Relaxed structures: Pnma Ni2Si(001) on I41md NbAs(001)

4 cells of Ni2Si(001) on 6 of NbAs(001), with [100] along [1-10]; the film is strained by −0.6% and −0.9% in the plane and +0.8% along its normal. The learned potential PET-MAD placed the film on the substrate, for up to three pairs of terminations. DFT then relaxed up to 6 Å on each side of the interface, with the rest of the substrate held and the rest of the film rigid, and the same atoms of each slab alone.

The interface (24 As, 24 Nb, 64 Ni and 32 Si atoms), relaxed in r2SCAN+rVV10:
144
Lattice="3.4535 3.4535 0 -10.3606 10.3606 0 0 0 38.4" pbc="T T F"
As -1.729 5.173 6.994
As 1.724 5.173 6.994
As -5.183 8.627 6.994
As -1.729 8.627 6.994
As -8.636 12.08 6.994
As -5.183 12.081 6.994
Nb 0 3.447 7.918
Nb -3.453 6.901 7.918
Nb 0 6.901 7.918
Nb -6.907 10.354 7.918
Nb -3.453 10.354 7.918
Nb -6.907 13.808 7.918
As 0.001 1.72 9.918
As -3.453 5.173 9.918
As 0.001 5.173 9.918
As -6.906 8.627 9.918
As -3.453 8.627 9.918
As -6.906 12.081 9.918
Nb -1.725 3.448 10.89
Nb 1.728 3.448 10.89
Nb -5.179 6.902 10.89
Nb -1.725 6.902 10.89
Nb -8.633 10.355 10.89
Nb -5.179 10.355 10.89
As -0.004 0.006 12.826
As -0.001 3.467 12.85
As -6.906 10.329 12.827
As -3.454 3.458 12.863
As -3.446 6.895 12.866
As -3.453 10.323 12.854
Nb -1.716 1.739 13.827
Nb -1.717 5.167 13.85
Nb -5.198 8.598 13.828
Nb -8.629 12.088 13.76
Nb -5.191 12.061 13.76
Nb -5.173 5.181 13.854
As 1.73 3.414 15.745
As -8.626 10.35 15.663
As -1.753 6.899 15.758
As -5.229 10.343 15.754
As -1.732 3.448 15.851
As -5.168 6.907 15.862
Nb 0.057 1.617 16.529
Nb -7.039 8.664 16.552
Nb 0.032 5.141 16.811
Nb -3.469 8.667 16.822
Nb -6.894 12.098 16.837
Nb -3.461 5.158 16.916
Ni -1.682 6.927 18.013
Ni -8.588 10.38 18.151
Ni -0.924 2.833 18.339
Ni -5.757 7.712 18.337
Si 1.324 2.238 18.749
Si -6.371 9.933 18.762
Si -1.455 4.926 18.991
Si -3.676 7.166 18.996
Ni 2.972 3.864 19.074
Ni -4.737 11.572 19.087
Ni -3.074 3.106 19.25
Ni -5.498 5.544 19.249
Ni -7.209 11.763 19.896
Ni 0.518 4.03 19.953
Ni -4.571 9.136 19.971
Si -3.769 4.843 20.447
Ni -1.93 6.677 20.371
Si -9.076 9.889 20.353
Si -1.342 2.075 20.459
Si -6.52 7.275 20.458
Ni 0.887 1.724 21.04
Ni -6.885 9.5 21.051
Ni -1.689 4.26 21.175
Ni -4.341 6.921 21.18
Ni 2.626 3.437 21.64
Ni -5.169 11.236 21.647
Ni 0.04 6.006 21.76
Ni -2.6 8.651 21.761
Si 0.462 3.843 22.298
Si -4.761 9.073 22.307
Si -7.339 11.629 22.258
Si -2.162 6.447 22.511
Ni -1.131 2.252 22.736
Ni -3.762 4.844 22.74
Ni -6.35 7.478 22.737
Ni -8.929 10.039 22.697
Ni 1.341 2.153 23.558
Ni -1.247 4.707 23.61
Ni -3.899 7.361 23.613
Ni -6.456 9.95 23.561
Si -0.279 0.556 23.967
Si -2.87 3.146 23.967
Si -5.46 5.736 23.967
Si -8.05 8.326 23.967
Ni 1.01 4.441 24.621
Ni -1.581 7.031 24.621
Ni -4.171 9.621 24.621
Ni -6.761 12.211 24.621
Ni -0.716 2.713 25.223
Ni -3.307 5.303 25.223
Ni -5.897 7.893 25.223
Ni -8.487 10.483 25.223
Si 1.448 2.281 25.877
Si -1.142 4.872 25.877
Si -3.733 7.462 25.877
Si -6.323 10.052 25.877
Ni -0.409 0.441 26.264
Ni -3 3.031 26.264
Ni -5.59 5.621 26.264
Ni -8.18 8.211 26.264
Ni 0.6 4.029 27.102
Ni -1.99 6.619 27.102
Ni -4.581 9.209 27.102
Ni -7.171 11.8 27.102
Si -1.242 2.194 27.494
Si -3.832 4.784 27.494
Si -6.422 7.374 27.494
Si -9.012 9.964 27.494
Ni 0.919 1.761 28.147
Ni -1.672 4.351 28.147
Ni -4.262 6.942 28.147
Ni -6.852 9.532 28.147
Ni 2.651 3.493 28.689
Ni 0.06 6.083 28.689
Ni -2.53 8.673 28.689
Ni -5.12 11.263 28.689
Si 0.477 3.91 29.391
Si -2.113 6.5 29.391
Si -4.704 9.09 29.391
Si -7.294 11.68 29.391
Ni -1.105 2.329 29.81
Ni -3.696 4.919 29.81
Ni -6.286 7.509 29.81
Ni -8.876 10.099 29.81
Ni 1.307 2.149 30.615
Ni -1.283 4.74 30.615
Ni -3.873 7.33 30.615
Ni -6.464 9.92 30.615
Si -0.32 0.524 30.999
Si -2.91 3.114 30.999
Si -5.5 5.704 30.999
Si -8.09 8.294 30.999
Ni 1.01 4.444 31.498
Ni -1.58 7.034 31.498
Ni -4.17 9.624 31.498
Ni -6.76 12.214 31.498

The strained slab of Pnma Ni2Si(001) alone (64 Ni and 32 Si atoms), relaxed in r2SCAN+rVV10:
96
Lattice="3.4535 3.4535 0 -10.3606 10.3606 0 0 0 26.88" pbc="T T F"
Ni -0.787 2.629 6.859
Ni -3.377 5.219 6.859
Ni -5.968 7.809 6.859
Ni -8.558 10.399 6.859
Si 1.363 2.189 7.307
Si -1.227 4.779 7.307
Si -3.817 7.369 7.307
Si -6.407 9.959 7.307
Ni 2.969 3.795 7.736
Ni 0.379 6.385 7.736
Ni -2.211 8.976 7.736
Ni -4.801 11.566 7.736
Ni 0.56 3.976 8.535
Ni -2.03 6.567 8.535
Ni -4.62 9.157 8.535
Ni -7.21 11.747 8.535
Si -1.317 2.099 8.96
Si -3.907 4.689 8.96
Si -6.497 7.28 8.96
Si -9.087 9.87 8.96
Ni 0.87 1.696 9.638
Ni -1.72 4.286 9.638
Ni -4.31 6.876 9.638
Ni -6.901 9.466 9.638
Ni 2.589 3.415 10.214
Ni -0.001 6.005 10.214
Ni -2.591 8.595 10.214
Ni -5.181 11.185 10.214
Si 0.41 3.827 10.847
Si -2.18 6.417 10.847
Si -4.77 9.007 10.847
Si -7.36 11.598 10.847
Ni -1.187 2.228 11.251
Ni -3.777 4.819 11.251
Ni -6.367 7.409 11.251
Ni -8.957 9.999 11.251
Ni 1.281 2.108 12.098
Ni -1.309 4.698 12.098
Ni -3.899 7.288 12.098
Ni -6.49 9.879 12.098
Si -0.322 0.503 12.482
Si -2.912 3.093 12.482
Si -5.502 5.683 12.482
Si -8.093 8.273 12.482
Ni 0.967 4.388 13.136
Ni -1.624 6.978 13.136
Ni -4.214 9.568 13.136
Ni -6.804 12.158 13.136
Ni -0.759 2.659 13.738
Ni -3.349 5.25 13.738
Ni -5.94 7.84 13.738
Ni -8.53 10.43 13.738
Si 1.405 2.228 14.392
Si -1.185 4.819 14.392
Si -3.775 7.409 14.392
Si -6.365 9.999 14.392
Ni 3.001 3.841 14.779
Ni 0.411 6.432 14.779
Ni -2.179 9.022 14.779
Ni -4.769 11.612 14.779
Ni 0.557 3.976 15.617
Ni -2.033 6.566 15.617
Ni -4.623 9.156 15.617
Ni -7.213 11.746 15.617
Si -1.285 2.141 16.01
Si -3.875 4.731 16.01
Si -6.465 7.321 16.01
Si -9.055 9.911 16.01
Ni 0.876 1.708 16.662
Ni -1.714 4.298 16.662
Ni -4.304 6.889 16.662
Ni -6.895 9.479 16.662
Ni 2.608 3.44 17.204
Ni 0.018 6.03 17.204
Ni -2.573 8.62 17.204
Ni -5.163 11.21 17.204
Si 0.434 3.856 17.907
Si -2.156 6.447 17.907
Si -4.746 9.037 17.907
Si -7.337 11.627 17.907
Ni -1.148 2.276 18.325
Ni -3.738 4.866 18.325
Ni -6.329 7.456 18.325
Ni -8.919 10.046 18.325
Ni 1.264 2.096 19.131
Ni -1.326 4.686 19.131
Ni -3.916 7.277 19.131
Ni -6.506 9.867 19.131
Si -0.362 0.471 19.514
Si -2.953 3.061 19.514
Si -5.543 5.651 19.514
Si -8.133 8.241 19.514
Ni 0.967 4.391 20.014
Ni -1.623 6.981 20.014
Ni -4.213 9.571 20.014
Ni -6.803 12.161 20.014

The interface (24 As, 24 Nb, 64 Ni and 32 Si atoms), relaxed in r2SCAN+rVV10:
144
Lattice="3.4535 3.4535 0 -10.3606 10.3606 0 0 0 38.4" pbc="T T F"
As -1.729 5.173 6.992
As 1.724 5.173 6.992
As -5.183 8.627 6.992
As -1.729 8.627 6.992
As -8.636 12.08 6.992
As -5.183 12.081 6.992
Nb 0 3.447 7.916
Nb -3.453 6.901 7.916
Nb 0 6.901 7.916
Nb -6.907 10.354 7.916
Nb -3.453 10.354 7.916
Nb -6.907 13.808 7.916
As 0.001 1.72 9.915
As -3.453 5.173 9.915
As 0.001 5.173 9.915
As -6.906 8.627 9.915
As -3.453 8.627 9.915
As -6.906 12.081 9.915
Nb -1.725 3.448 10.888
Nb 1.728 3.448 10.888
Nb -5.179 6.902 10.888
Nb -1.725 6.902 10.888
Nb -8.633 10.355 10.888
Nb -5.179 10.355 10.888
As 0.005 3.442 12.84
As -3.448 3.468 12.839
As -3.462 10.334 12.843
As -6.909 10.362 12.845
As -6.906 13.806 12.848
As -3.459 6.901 12.85
Nb -1.712 5.211 13.776
Nb 1.726 5.155 13.78
Nb -8.63 8.644 13.795
Nb -5.2 8.595 13.797
Nb -1.736 8.627 13.845
Nb -8.634 12.079 13.848
As -1.699 3.455 15.685
As -5.19 10.361 15.681
As 1.81 3.436 15.832
As -1.791 6.963 15.845
As -8.719 10.355 15.835
As -5.179 6.81 15.859
Nb 0.005 5.204 16.425
Nb -6.894 8.635 16.535
Nb -0.044 1.841 16.82
Nb -3.319 5.067 16.847
Nb -3.659 8.704 16.893
Nb -6.865 11.929 16.879
Ni -2.449 2.698 18.483
Ni -5.144 5.24 18.533
Ni -4.384 11.207 18.539
Ni 0.019 0.067 18.588
Si -0.772 4.451 18.696
Si -5.913 9.645 18.685
Si 1.813 1.936 18.835
Si -3.258 7.022 18.86
Ni -5.476 7.526 19.422
Ni -8.038 10.093 19.422
Ni -0.272 2.353 19.574
Ni -2.868 4.92 19.565
Ni -3.749 9.221 19.933
Ni -6.346 11.823 19.945
Ni 1.433 4.078 19.993
Ni -1.124 6.624 19.965
Si -5.021 5.349 20.75
Si -7.61 7.956 20.749
Si 0.153 0.191 20.78
Si -2.432 2.774 20.753
Ni 1.802 1.817 21.116
Ni -0.8 4.407 21.088
Ni -3.395 7.003 21.125
Ni -5.976 9.587 21.056
Ni -5.857 7.113 21.919
Ni -8.445 9.711 21.922
Ni -0.687 1.94 21.976
Ni -3.272 4.52 21.971
Si 0.931 3.552 22.304
Si -1.653 6.139 22.298
Si -4.257 8.741 22.301
Si -6.824 11.309 22.301
Ni 3.091 3.099 23.003
Ni 0.49 5.697 23.011
Ni -2.105 8.296 22.998
Ni -4.676 10.888 22.995
Ni 1.365 1.387 23.595
Ni -1.226 3.982 23.579
Ni -3.82 6.571 23.598
Ni -6.401 9.165 23.566
Si -0.803 1.819 24.236
Si -3.393 4.409 24.236
Si -5.983 6.999 24.236
Si -8.573 9.589 24.236
Ni 1.053 3.659 24.623
Ni -1.537 6.249 24.623
Ni -4.127 8.84 24.623
Ni -6.717 11.43 24.623
Ni 0.067 0.086 25.466
Ni -2.523 2.676 25.466
Ni -5.113 5.266 25.466
Ni -7.703 7.856 25.466
Si 1.925 1.926 25.853
Si -0.666 4.516 25.853
Si -3.256 7.106 25.853
Si -5.846 9.697 25.853
Ni -0.24 2.357 26.507
Ni -2.83 4.948 26.507
Ni -5.42 7.538 26.507
Ni -8.011 10.128 26.507
Ni 1.492 4.089 27.06
Ni -1.098 6.679 27.06
Ni -3.688 9.269 27.06
Ni -6.278 11.859 27.06
Si 0.176 0.182 27.789
Si -2.414 2.773 27.789
Si -5.004 5.363 27.789
Si -7.594 7.953 27.789
Ni 1.811 1.817 28.125
Ni -0.779 4.407 28.125
Ni -3.369 6.997 28.125
Ni -5.96 9.587 28.125
Ni -0.651 1.944 28.967
Ni -3.241 4.534 28.967
Ni -5.832 7.124 28.967
Ni -8.422 9.714 28.967
Si 1.01 3.605 29.307
Si -1.58 6.195 29.307
Si -4.171 8.785 29.307
Si -6.761 11.375 29.307
Ni 3.155 3.158 30.183
Ni 0.564 5.748 30.183
Ni -2.026 8.338 30.183
Ni -4.616 10.928 30.183
Ni 1.405 1.407 30.534
Ni -1.185 3.997 30.534
Ni -3.775 6.587 30.534
Ni -6.365 9.177 30.534
Si -0.737 1.855 31.282
Si -3.327 4.445 31.282
Si -5.918 7.035 31.282
Si -8.508 9.625 31.282
Ni 1.058 3.652 31.488
Ni -1.532 6.242 31.488
Ni -4.122 8.832 31.488
Ni -6.712 11.422 31.488

The strained slab of Pnma Ni2Si(001) alone (64 Ni and 32 Si atoms), relaxed in r2SCAN+rVV10:
96
Lattice="3.4535 3.4535 0 -10.3606 10.3606 0 0 0 25.92" pbc="T T F"
Ni 0.029 0.059 6.491
Ni -2.562 2.649 6.491
Ni -5.152 5.239 6.491
Ni -7.742 7.83 6.491
Si 1.84 1.87 6.714
Si -0.75 4.46 6.714
Si -3.34 7.051 6.714
Si -5.93 9.641 6.714
Ni -0.307 2.314 7.433
Ni -2.897 4.904 7.433
Ni -5.487 7.494 7.433
Ni -8.077 10.085 7.433
Ni 1.397 4.018 7.803
Ni -1.193 6.608 7.804
Ni -3.783 9.198 7.803
Ni -6.373 11.788 7.804
Si 0.13 0.161 8.67
Si -2.46 2.751 8.67
Si -5.05 5.341 8.67
Si -7.64 7.931 8.67
Ni 1.781 1.811 9.036
Ni -0.809 4.401 9.036
Ni -3.4 6.991 9.036
Ni -5.99 9.581 9.036
Ni -0.682 1.938 9.858
Ni -3.272 4.528 9.858
Ni -5.862 7.119 9.858
Ni -8.453 9.709 9.858
Si 0.931 3.55 10.231
Si -1.66 6.141 10.231
Si -4.25 8.731 10.231
Si -6.84 11.321 10.231
Ni 3.084 3.113 10.903
Ni 0.494 5.703 10.903
Ni -2.097 8.293 10.903
Ni -4.687 10.883 10.903
Ni 1.359 1.389 11.512
Ni -1.231 3.979 11.512
Ni -3.821 6.57 11.512
Ni -6.412 9.16 11.512
Si -0.804 1.821 12.155
Si -3.394 4.411 12.155
Si -5.985 7.001 12.155
Si -8.575 9.591 12.155
Ni 1.052 3.661 12.541
Ni -1.539 6.252 12.541
Ni -4.129 8.842 12.541
Ni -6.719 11.432 12.541
Ni 0.066 0.088 13.384
Ni -2.525 2.678 13.384
Ni -5.115 5.268 13.384
Ni -7.705 7.858 13.384
Si 1.923 1.928 13.772
Si -0.667 4.518 13.772
Si -3.257 7.109 13.772
Si -5.848 9.699 13.772
Ni -0.242 2.36 14.426
Ni -2.832 4.95 14.426
Ni -5.422 7.54 14.426
Ni -8.012 10.13 14.426
Ni 1.49 4.091 14.979
Ni -1.1 6.681 14.979
Ni -3.69 9.271 14.979
Ni -6.28 11.861 14.979
Si 0.175 0.184 15.708
Si -2.416 2.775 15.708
Si -5.006 5.365 15.708
Si -7.596 7.955 15.708
Ni 1.809 1.819 16.043
Ni -0.781 4.409 16.043
Ni -3.371 6.999 16.043
Ni -5.961 9.589 16.043
Ni -0.653 1.946 16.885
Ni -3.243 4.536 16.885
Ni -5.833 7.126 16.885
Ni -8.423 9.716 16.885
Si 1.008 3.607 17.226
Si -1.582 6.197 17.226
Si -4.172 8.787 17.226
Si -6.763 11.377 17.226
Ni 3.153 3.16 18.102
Ni 0.563 5.75 18.102
Ni -2.027 8.341 18.102
Ni -4.617 10.931 18.102
Ni 1.404 1.409 18.452
Ni -1.187 3.999 18.452
Ni -3.777 6.589 18.452
Ni -6.367 9.179 18.452
Si -0.739 1.857 19.201
Si -3.329 4.447 19.201
Si -5.919 7.037 19.201
Si -8.509 9.627 19.201
Ni 1.057 3.654 19.407
Ni -1.534 6.244 19.407
Ni -4.124 8.834 19.407
Ni -6.714 11.424 19.407

The interface (24 As, 24 Nb, 64 Ni and 32 Si atoms), relaxed in r2SCAN+rVV10:
144
Lattice="3.4535 3.4535 0 -10.3606 10.3606 0 0 0 38.4" pbc="T T F"
As -1.729 5.173 6.935
As 1.724 5.173 6.935
As -5.183 8.627 6.935
As -1.729 8.627 6.935
As -8.636 12.08 6.935
As -5.183 12.081 6.935
Nb 0 3.447 7.859
Nb -3.453 6.901 7.859
Nb 0 6.901 7.859
Nb -6.907 10.354 7.859
Nb -3.453 10.354 7.859
Nb -6.907 13.808 7.859
As 0.001 1.72 9.859
As -3.453 5.173 9.859
As 0.001 5.173 9.859
As -6.906 8.627 9.859
As -3.453 8.627 9.859
As -6.906 12.081 9.859
Nb -1.725 3.448 10.832
Nb 1.728 3.448 10.832
Nb -5.179 6.902 10.832
Nb -1.725 6.902 10.832
Nb -8.633 10.355 10.832
Nb -5.179 10.355 10.832
As 0.002 3.444 12.785
As -3.448 3.47 12.785
As -3.457 6.91 12.792
As -3.458 10.345 12.787
As -10.356 10.356 12.791
As -6.906 10.37 12.789
Nb -1.716 5.212 13.726
Nb 1.726 5.157 13.726
Nb -5.192 8.61 13.742
Nb -8.626 8.65 13.743
Nb -1.731 8.636 13.782
Nb -8.633 12.086 13.778
As -1.696 3.477 15.633
As -5.19 10.349 15.644
As 1.78 3.434 15.765
As -5.151 6.876 15.77
As -1.767 6.939 15.767
As -8.675 10.378 15.764
Nb 0.028 5.207 16.42
Nb -6.918 8.628 16.52
Nb -0.058 1.802 16.741
Nb -3.384 5.106 16.743
Nb -3.529 8.704 16.801
Nb -6.848 12.015 16.781
Si -0.951 4.208 18.456
Si -5.766 9.697 18.466
Si 1.746 1.806 18.626
Si -3.34 6.902 18.637
Ni 0.866 6.022 18.758
Ni -7.681 7.816 18.773
Ni -5.114 5.219 18.866
Ni -10.283 10.397 18.884
Ni -5.25 7.722 19.543
Ni -7.757 10.26 19.501
Ni -0.154 2.436 19.65
Ni -2.715 4.994 19.653
Si 1.697 4.262 19.923
Si -0.889 6.844 19.92
Si -3.412 9.518 19.953
Si -5.966 12.108 19.964
Ni -0.402 4.747 20.68
Ni -5.537 9.971 20.735
Ni -2.976 7.375 20.782
Ni -8.13 12.524 20.77
Ni -2.123 3.022 21.275
Ni -4.697 5.645 21.293
Ni -7.275 8.237 21.279
Ni -9.867 10.812 21.304
Si 0.045 2.608 21.94
Si -2.544 5.191 21.942
Si -5.124 7.807 21.895
Si -7.701 10.387 21.876
Ni 1.648 4.216 22.275
Ni -0.933 6.8 22.275
Ni -3.515 9.407 22.292
Ni -6.104 11.993 22.295
Ni -0.825 4.325 23.159
Ni -3.429 6.913 23.181
Ni -6.01 9.504 23.163
Ni -8.597 12.079 23.176
Si 0.768 5.92 23.534
Si -1.824 8.502 23.533
Si -4.409 11.102 23.532
Si -7.012 13.685 23.537
Ni -0.521 2.041 24.19
Ni -3.111 4.631 24.19
Ni -5.701 7.222 24.19
Ni -8.291 9.812 24.19
Ni 1.207 3.768 24.79
Ni -1.384 6.358 24.79
Ni -3.974 8.948 24.79
Ni -6.564 11.539 24.79
Si -0.954 4.193 25.445
Si -3.544 6.783 25.445
Si -6.134 9.373 25.445
Si -8.724 11.963 25.445
Ni -2.567 2.595 25.832
Ni -5.157 5.185 25.832
Ni -7.747 7.775 25.832
Ni -10.337 10.366 25.832
Ni -0.118 2.443 26.664
Ni -2.709 5.034 26.664
Ni -5.299 7.624 26.664
Ni -7.889 10.214 26.664
Si 1.714 4.283 27.036
Si -0.876 6.873 27.036
Si -3.466 9.464 27.036
Si -6.056 12.054 27.036
Ni -0.452 4.704 27.721
Ni -3.043 7.295 27.721
Ni -5.633 9.885 27.721
Ni -8.223 12.475 27.721
Ni -2.176 2.98 28.295
Ni -4.766 5.57 28.295
Ni -7.356 8.16 28.295
Ni -9.946 10.751 28.295
Si -0.012 2.554 28.959
Si -2.602 5.145 28.959
Si -5.192 7.735 28.959
Si -7.782 10.325 28.959
Ni 1.589 4.155 29.281
Ni -1.001 6.746 29.281
Ni -3.591 9.336 29.281
Ni -6.181 11.926 29.281
Ni -0.886 4.272 30.207
Ni -3.476 6.863 30.207
Ni -6.066 9.453 30.207
Ni -8.656 12.043 30.207
Si 0.695 5.854 30.765
Si -1.895 8.444 30.765
Si -4.485 11.034 30.765
Si -7.075 13.625 30.765
Ni -0.565 2.004 31.091
Ni -3.155 4.594 31.091
Ni -5.745 7.184 31.091
Ni -8.336 9.774 31.091
Ni 1.131 3.699 31.55
Ni -1.459 6.289 31.55
Ni -4.049 8.879 31.55
Ni -6.639 11.47 31.55

The strained slab of Pnma Ni2Si(001) alone (64 Ni and 32 Si atoms), relaxed in r2SCAN+rVV10:
96
Lattice="3.4535 3.4535 0 -10.3606 10.3606 0 0 0 26.88" pbc="T T F"
Si -0.83 4.327 6.887
Si -3.42 6.917 6.887
Si -6.01 9.507 6.887
Si -8.6 12.097 6.887
Ni -2.551 2.606 7.215
Ni -5.141 5.196 7.215
Ni -7.731 7.786 7.215
Ni -10.321 10.376 7.215
Ni -0.109 2.457 7.995
Ni -2.699 5.048 7.995
Ni -5.289 7.638 7.995
Ni -7.88 10.228 7.995
Si 1.729 4.295 8.33
Si -0.861 6.885 8.33
Si -3.452 9.476 8.33
Si -6.042 12.066 8.33
Ni -0.389 4.768 9.096
Ni -2.979 7.358 9.096
Ni -5.569 9.948 9.096
Ni -8.159 12.538 9.096
Ni -2.106 3.051 9.662
Ni -4.696 5.641 9.662
Ni -7.286 8.231 9.662
Ni -9.876 10.821 9.662
Si 0.061 2.628 10.303
Si -2.529 5.218 10.303
Si -5.119 7.808 10.303
Si -7.709 10.398 10.303
Ni 1.67 4.237 10.67
Ni -0.92 6.827 10.67
Ni -3.51 9.417 10.67
Ni -6.1 12.007 10.67
Ni -0.804 4.353 11.548
Ni -3.394 6.943 11.548
Ni -5.984 9.533 11.548
Ni -8.574 12.123 11.548
Si 0.794 5.951 11.917
Si -1.796 8.541 11.917
Si -4.386 11.131 11.917
Si -6.976 13.722 11.917
Ni -0.492 2.076 12.575
Ni -3.082 4.666 12.575
Ni -5.672 7.256 12.575
Ni -8.262 9.846 12.575
Ni 1.235 3.803 13.175
Ni -1.355 6.393 13.175
Ni -3.945 8.983 13.175
Ni -6.535 11.573 13.175
Si -0.925 4.227 13.831
Si -3.515 6.817 13.831
Si -6.105 9.407 13.831
Si -8.695 11.997 13.831
Ni -2.538 2.629 14.218
Ni -5.128 5.22 14.218
Ni -7.718 7.81 14.218
Ni -10.308 10.4 14.218
Ni -0.09 2.478 15.05
Ni -2.68 5.068 15.05
Ni -5.27 7.658 15.05
Ni -7.86 10.248 15.05
Si 1.743 4.318 15.422
Si -0.847 6.908 15.422
Si -3.437 9.498 15.422
Si -6.027 12.088 15.422
Ni -0.424 4.739 16.106
Ni -3.014 7.329 16.106
Ni -5.604 9.919 16.106
Ni -8.194 12.509 16.106
Ni -2.147 3.014 16.681
Ni -4.737 5.605 16.681
Ni -7.327 8.195 16.681
Ni -9.918 10.785 16.681
Si 0.017 2.589 17.345
Si -2.573 5.179 17.345
Si -5.163 7.769 17.345
Si -7.754 10.359 17.345
Ni 1.618 4.19 17.666
Ni -0.972 6.78 17.666
Ni -3.562 9.37 17.666
Ni -6.153 11.96 17.666
Ni -0.857 4.307 18.593
Ni -3.447 6.897 18.593
Ni -6.037 9.487 18.593
Ni -8.627 12.077 18.593
Si 0.724 5.889 19.151
Si -1.866 8.479 19.151
Si -4.456 11.069 19.151
Si -7.046 13.659 19.151
Ni -0.536 2.038 19.477
Ni -3.127 4.628 19.477
Ni -5.717 7.218 19.477
Ni -8.307 9.809 19.477
Ni 1.16 3.733 19.936
Ni -1.43 6.324 19.936
Ni -4.02 8.914 19.936
Ni -6.61 11.504 19.936
